Relaxed point defects in MgZr3N4 (I4/mmm)

Each is one defect in a periodic cell, named by the atoms that it adds and removes. Nearby atoms may have rearranged, and its site needn't be the most stable one. Unless it was free, the lattice is the bulk crystal's, which may come from another functional.

One N vacancy (Mg10N39Zr30), relaxed in r2SCAN:
79
Lattice="-9.0592 4.5296 0 -4.5296 -9.0592 0 -9.0592 -4.5296 9.1025" pbc="T T T"
Zr -6.795 -6.798 0.004
N -4.535 -6.788 0.004
N -11.319 -4.527 0.005
N -6.796 -4.525 0.002
N -2.265 -4.529 0
Zr -11.326 -2.267 0.005
N -9.052 -2.264 0.002
Zr -6.794 -2.262 0.009
N -4.535 -2.265 0.001
Zr -2.264 -2.262 0.005
N -6.793 -0.006 0.001
N -2.272 -0.002 0.004
N -9.056 2.259 0.004
Zr -6.794 2.265 0.004
N -4.53 2.263 0.001
Zr -6.868 -9.046 2.269
N -11.336 -6.789 2.299
Zr -9.059 -6.794 2.274
N -6.78 -6.799 2.299
Zr -11.251 -4.542 2.268
N -9.056 -4.513 2.251
Zr -6.811 -4.546 2.285
N -4.546 -4.527 2.25
N -11.328 -2.276 2.302
N -6.793 -2.264 2.302
Zr -4.509 -2.282 2.282
Zr -13.574 -2.19 2.263
Zr -9.079 -2.25 2.281
Zr -11.323 0.001 2.279
N -9.042 -0.002 2.25
Zr -6.777 0.018 2.287
N -4.533 -0.017 2.251
Zr -9.073 2.191 2.262
N -11.319 2.278 2.301
Mg -15.846 -6.784 4.543
Mg -11.335 -6.786 4.541
Mg -15.844 -2.271 4.542
Mg -11.33 -2.274 4.542
Mg -6.794 -2.266 4.543
Zr -13.592 -9.053 4.556
N -11.329 -9.058 4.556
Zr -9.052 -9.053 4.557
N -18.117 -6.788 4.556
N -13.589 -6.801 4.554
N -9.058 -6.795 4.554
N -15.858 -4.528 4.554
Zr -13.588 -4.526 4.558
N -11.319 -4.53 4.553
Zr -9.068 -4.534 4.563
N -6.789 -4.53 4.554
N -13.588 -2.259 4.553
N -9.059 -2.269 4.555
Zr -13.583 -0.01 4.557
N -11.324 0.001 4.556
Zr -13.586 -11.317 6.829
N -11.324 -11.324 6.795
Zr -15.855 -9.062 6.825
Zr -11.32 -9.058 6.823
Zr -18.121 -6.798 6.828
N -15.853 -6.794 6.803
Zr -13.587 -6.795 6.816
N -11.325 -6.794 6.796
Zr -9.062 -6.796 6.831
Zr -15.856 -4.525 6.811
N -13.592 -4.531 6.845
Zr -11.326 -4.529 6.812
N -15.854 -2.265 6.795
Zr -13.587 -2.262 6.815
N -11.323 -2.264 6.797
Zr -15.853 -0.004 6.825
N -18.117 -9.053 6.863
N -13.589 -9.06 6.861
N -18.122 -4.535 6.862
N -9.055 -4.528 6.865
Mg -18.11 -9.059 9.094
Mg -13.591 -9.049 9.094
Mg -18.115 -4.538 9.095
Mg -13.597 -4.532 9.09
Mg -9.061 -4.529 9.066
